Relaxed point defects in HfCu2I6 (P21/c)

Each is one defect in a periodic cell, named by the atoms that it adds and removes. Nearby atoms may have rearranged, and its site needn't be the most stable one. Unless it was free, the lattice is the bulk crystal's, which may come from another functional.

One I vacancy (Cu12Hf6I35, charge +1), loosely relaxed in r2SCAN+rVV10:
53
Lattice="7.1447 0 -7.214 0 12.5642 0 13.5537 0 7.2306" pbc="T T T"
I 8.926 10.512 -6.054
I 8.767 1.981 -6.015
Cu 6.215 2.227 -5.798
I 8.622 6.142 -5.82
Cu 7.917 8.475 -4.917
I 5.449 12.462 -4.887
I 5.37 8.274 -4.67
I 5.172 4.204 -4.592
Hf 6.969 6.237 -3.547
I 8.7 0 -2.455
I 15.608 4.288 -2.484
I 15.728 8.316 -2.5
I 8.842 8.228 -2.414
I 15.35 0.034 -2.348
Cu 13.088 3.99 -2.302
I 8.629 4.224 -2.326
Cu 6.095 3.95 -2.03
I 12.254 6.265 -1.363
Cu 7.855 10.277 -1.363
Cu 14.667 10.299 -1.338
I 11.985 2.01 -1.154
I 5.317 6.289 -1.234
I 4.992 1.81 -1.147
I 12.116 10.509 -1.126
I 5.335 10.613 -0.888
Hf 7.142 0.129 -0.309
Hf 20.648 12.536 0.017
Hf 13.765 12.551 0.02
Cu 6.352 3 0.589
I 15.589 10.568 1.144
I 15.426 2.01 1.163
I 8.655 10.716 1.163
I 8.495 1.961 1.293
I 15.334 6.218 1.33
I 8.481 6.34 1.284
Cu 12.882 2.256 1.362
Cu 7.644 8.625 2.217
Cu 14.595 8.533 2.276
I 12.093 12.535 2.315
I 5.033 4.262 2.372
I 11.852 4.274 2.486
I 5.122 8.336 2.466
I 12.045 8.294 2.45
Hf 6.8 6.31 3.585
Hf 13.668 6.274 3.63
I 15.295 4.237 4.816
I 15.492 8.27 4.784
I 15.187 0.022 4.937
Cu 12.752 4.018 4.995
I 12.002 6.327 5.937
Cu 14.423 10.283 5.879
I 11.719 2.003 6.146
I 11.881 10.521 6.068

One I vacancy (Cu12Hf6I35, charge -1), loosely relaxed in r2SCAN+rVV10:
53
Lattice="7.1447 0 -7.214 0 12.5642 0 13.5537 0 7.2306" pbc="T T T"
I 8.793 1.733 -6.058
Cu 6.271 2.152 -5.895
I 8.764 6.164 -5.901
Cu 7.184 10.208 -5.883
I 5.488 12.391 -4.9
I 5.326 4.238 -4.768
I 5.629 8.363 -4.809
Hf 7.213 6.294 -3.654
Hf 13.92 6.263 -3.598
I 8.908 8.262 -2.469
I 8.75 4.218 -2.399
I 15.58 4.246 -2.436
I 15.733 8.271 -2.448
I 15.391 0.064 -2.294
Cu 6.209 4.035 -2.289
Cu 13.037 3.984 -2.262
I 8.571 12.558 -2.283
I 5.41 6.326 -1.385
Cu 7.778 10.234 -1.351
I 12.292 6.286 -1.271
Cu 14.711 10.301 -1.329
I 5.131 1.996 -1.175
I 11.978 1.996 -1.106
I 5.249 10.485 -1.132
I 12.153 10.527 -1.121
Cu 1.209 10.193 -0.663
Hf 6.892 12.531 -0.004
Hf 13.8 12.552 0.045
I 8.538 1.98 1.197
I 15.463 1.994 1.211
I 8.715 10.544 1.161
I 15.613 10.552 1.169
Cu 5.985 2.237 1.342
I 8.436 6.225 1.319
Cu 12.926 2.273 1.386
I 15.417 6.263 1.413
Cu 7.66 8.534 2.276
I 5.193 12.494 2.274
I 12.12 12.547 2.329
Cu 14.629 8.548 2.383
I 4.959 4.254 2.477
I 11.899 4.294 2.507
I 5.124 8.272 2.458
I 12.077 8.27 2.461
Hf 13.732 6.285 3.717
I 15.316 4.184 4.82
I 15.487 8.258 4.899
I 15.29 12.301 4.985
Cu 12.773 4.048 5.061
I 11.665 10.669 5.828
I 12.016 6.352 5.972
I 11.667 2.037 6.101
Hf 13.47 12.384 7.109

One I vacancy (Cu12Hf6I35, atomic moments summing to 0.6 μB), relaxed in r2SCAN+rVV10:
53
Lattice="7.1447 0 -7.214 0 12.5642 0 13.5537 0 7.2306" pbc="T T T"
I 8.893 10.691 -6.056
Cu 6.219 2.157 -6.049
I 8.758 6.33 -5.937
Cu 7.936 8.626 -4.945
I 5.334 4.232 -4.849
I 5.404 8.285 -4.811
I 5.452 12.517 -4.841
Hf 7.075 6.282 -3.653
I 8.695 4.237 -2.496
I 8.858 8.288 -2.465
I 15.734 8.274 -2.455
I 15.559 4.259 -2.449
I 15.412 0.041 -2.318
I 8.588 0.051 -2.276
Cu 6.146 4.004 -2.322
Cu 13.019 4.017 -2.248
I 5.375 6.305 -1.372
I 12.275 6.323 -1.284
Cu 7.831 10.3 -1.331
Cu 14.717 10.304 -1.332
I 5.28 10.528 -1.15
I 5.105 2.018 -1.147
I 11.985 2.005 -1.106
I 12.167 10.516 -1.123
Hf 6.91 0.004 0.017
Hf 13.807 -0.001 0.023
Hf 20.48 12.476 0.003
I 8.538 2.037 1.188
I 15.468 2.017 1.192
I 8.723 10.577 1.172
I 15.628 10.574 1.179
I 8.437 6.24 1.297
Cu 5.989 2.266 1.354
Cu 12.919 2.265 1.379
I 15.386 6.225 1.369
Cu 7.679 8.539 2.254
Cu 14.599 8.547 2.285
I 5.199 12.537 2.293
I 12.166 12.52 2.341
I 12.055 8.286 2.45
I 4.946 4.282 2.468
I 11.872 4.291 2.466
I 5.14 8.318 2.454
Hf 6.772 6.279 3.609
Hf 13.689 6.275 3.64
I 15.315 4.263 4.846
I 15.505 8.311 4.787
Cu 12.762 4.005 4.976
I 15.213 0.175 5.154
Cu 14.365 10.303 5.835
I 12.026 6.314 5.937
I 11.627 1.97 5.959
I 11.786 10.486 5.983

One I vacancy (Cu12Hf6I35, charge +1), relaxed in HSE06:
53
Lattice="7.1447 0 -7.214 0 12.5642 0 13.5537 0 7.2306" pbc="T T T"
I 8.974 10.562 -6.078
I 8.739 1.978 -6.022
Cu 6.179 2.252 -5.764
I 8.61 6.119 -5.825
Cu 7.953 8.505 -4.995
I 5.477 12.441 -4.896
I 5.4 8.276 -4.658
I 5.154 4.24 -4.57
Hf 6.976 6.239 -3.561
I 8.693 -0.001 -2.481
I 15.571 4.286 -2.501
I 8.868 8.188 -2.46
I 15.774 8.274 -2.517
I 15.322 0.063 -2.352
I 8.607 4.229 -2.357
Cu 13.041 3.955 -2.271
Cu 6.073 3.92 -2.006
I 12.273 6.287 -1.367
Cu 7.864 10.228 -1.399
Cu 14.704 10.274 -1.396
I 5.352 6.305 -1.241
I 4.967 1.796 -1.087
I 11.949 1.978 -1.121
I 12.144 10.526 -1.119
I 5.362 10.641 -0.842
Hf 7.15 0.123 -0.314
Hf 20.654 12.535 0.02
Hf 13.767 12.553 0.013
Cu 6.306 3.053 0.663
I 15.41 1.995 1.122
I 15.615 10.595 1.108
I 8.669 10.741 1.136
I 8.465 1.946 1.292
I 8.45 6.295 1.304
Cu 12.873 2.3 1.395
I 15.312 6.192 1.352
Cu 7.691 8.643 2.198
Cu 14.603 8.558 2.234
I 12.115 12.524 2.293
I 4.986 4.333 2.411
I 11.826 4.311 2.523
I 5.155 8.334 2.48
I 12.056 8.29 2.479
Hf 6.797 6.31 3.6
Hf 13.661 6.272 3.633
I 15.517 8.229 4.746
I 15.258 4.246 4.799
I 15.167 0.043 4.957
Cu 12.709 3.993 5.055
I 12.02 6.356 5.924
Cu 14.463 10.245 5.852
I 11.913 10.521 6.093
I 11.684 1.954 6.173

One I vacancy (Cu12Hf6I35, atomic moments summing to 0.7 μB), loosely relaxed in HSE06:
53
Lattice="7.1447 0 -7.214 0 12.5642 0 13.5537 0 7.2306" pbc="T T T"
I 8.728 2.016 -6.066
I 8.961 10.595 -6.081
I 8.628 6.174 -5.867
Cu 6.174 2.26 -5.745
Cu 7.96 8.541 -4.977
I 5.477 12.456 -4.901
I 5.409 8.297 -4.687
I 5.159 4.277 -4.591
Hf 7.008 6.251 -3.559
I 15.555 4.275 -2.458
I 8.893 8.161 -2.462
I 15.747 8.254 -2.51
I 8.747 12.447 -2.507
I 15.298 0.073 -2.357
I 8.599 4.2 -2.407
Cu 13.023 3.944 -2.25
Cu 6.062 4.005 -1.963
Cu 14.705 10.277 -1.413
I 12.28 6.283 -1.314
Cu 7.796 10.097 -1.32
I 5.38 6.39 -1.247
I 5.053 1.824 -1.124
I 11.93 1.971 -1.099
I 12.147 10.499 -1.105
I 5.298 10.595 -0.909
Hf 7.191 0.058 -0.347
Hf 13.75 12.553 0.002
Hf 20.659 12.553 0.025
Cu 6.299 3.114 0.684
I 15.41 2.001 1.132
I 15.605 10.6 1.103
I 8.468 1.991 1.245
I 8.706 10.721 1.193
I 8.432 6.219 1.312
I 15.307 6.201 1.35
Cu 12.87 2.3 1.399
Cu 7.717 8.578 2.122
Cu 14.604 8.563 2.234
I 12.13 12.516 2.293
I 4.956 4.343 2.463
I 11.83 4.314 2.526
I 5.173 8.34 2.503
I 12.056 8.296 2.481
Hf 6.771 6.296 3.605
Hf 13.661 6.276 3.639
I 15.26 4.241 4.795
I 15.512 8.234 4.75
I 15.151 0.057 4.953
Cu 12.707 3.994 5.055
I 12.019 6.356 5.937
Cu 14.465 10.255 5.862
I 11.912 10.529 6.097
I 11.685 1.958 6.163

One I vacancy (Cu12Hf6I35, charge -1), relaxed in HSE06:
53
Lattice="7.1447 0 -7.214 0 12.5642 0 13.5537 0 7.2306" pbc="T T T"
I 8.788 2.082 -6.093
I 9.034 10.703 -6.081
I 8.717 6.309 -5.878
Cu 6.244 2.368 -5.835
Cu 7.994 8.673 -4.989
I 5.521 0.005 -4.927
I 5.441 8.368 -4.756
I 5.206 4.394 -4.738
Hf 7.064 6.342 -3.589
I 8.654 4.298 -2.488
I 15.726 8.243 -2.478
I 8.842 8.314 -2.453
I 15.278 0.088 -2.397
I 15.57 4.321 -2.413
I 8.632 0.059 -2.331
Cu 13.02 3.918 -2.291
Cu 6.103 4.031 -2.199
Cu 14.701 10.29 -1.429
I 12.273 6.291 -1.35
I 5.413 6.409 -1.323
Cu 7.805 10.368 -1.35
I 5.065 2.008 -1.106
I 11.921 1.974 -1.106
I 12.14 10.528 -1.138
I 5.264 10.624 -1.057
Hf 13.745 0.018 -0.044
Hf 0.026 0.054 0.01
Hf 6.889 0.189 0.027
I 15.408 2.036 1.089
I 15.618 10.653 1.078
I 8.45 2.079 1.211
I 8.688 10.679 1.177
I 8.481 6.275 1.314
I 15.313 6.275 1.326
Cu 12.867 2.319 1.388
Cu 5.47 12.55 2.111
Cu 7.708 8.593 2.222
Cu 14.604 8.648 2.235
I 12.162 12.52 2.273
I 5.124 4.242 2.409
I 11.852 4.357 2.503
I 5.156 8.322 2.465
I 12.06 8.332 2.472
Hf 6.714 6.222 3.525
Hf 13.684 6.321 3.611
I 15.291 4.287 4.743
I 15.541 8.289 4.722
I 15.191 0.102 4.924
Cu 12.735 4.035 5.03
I 12.061 6.397 5.909
Cu 14.516 10.313 5.864
I 11.714 1.984 6.104
I 11.964 10.575 6.099
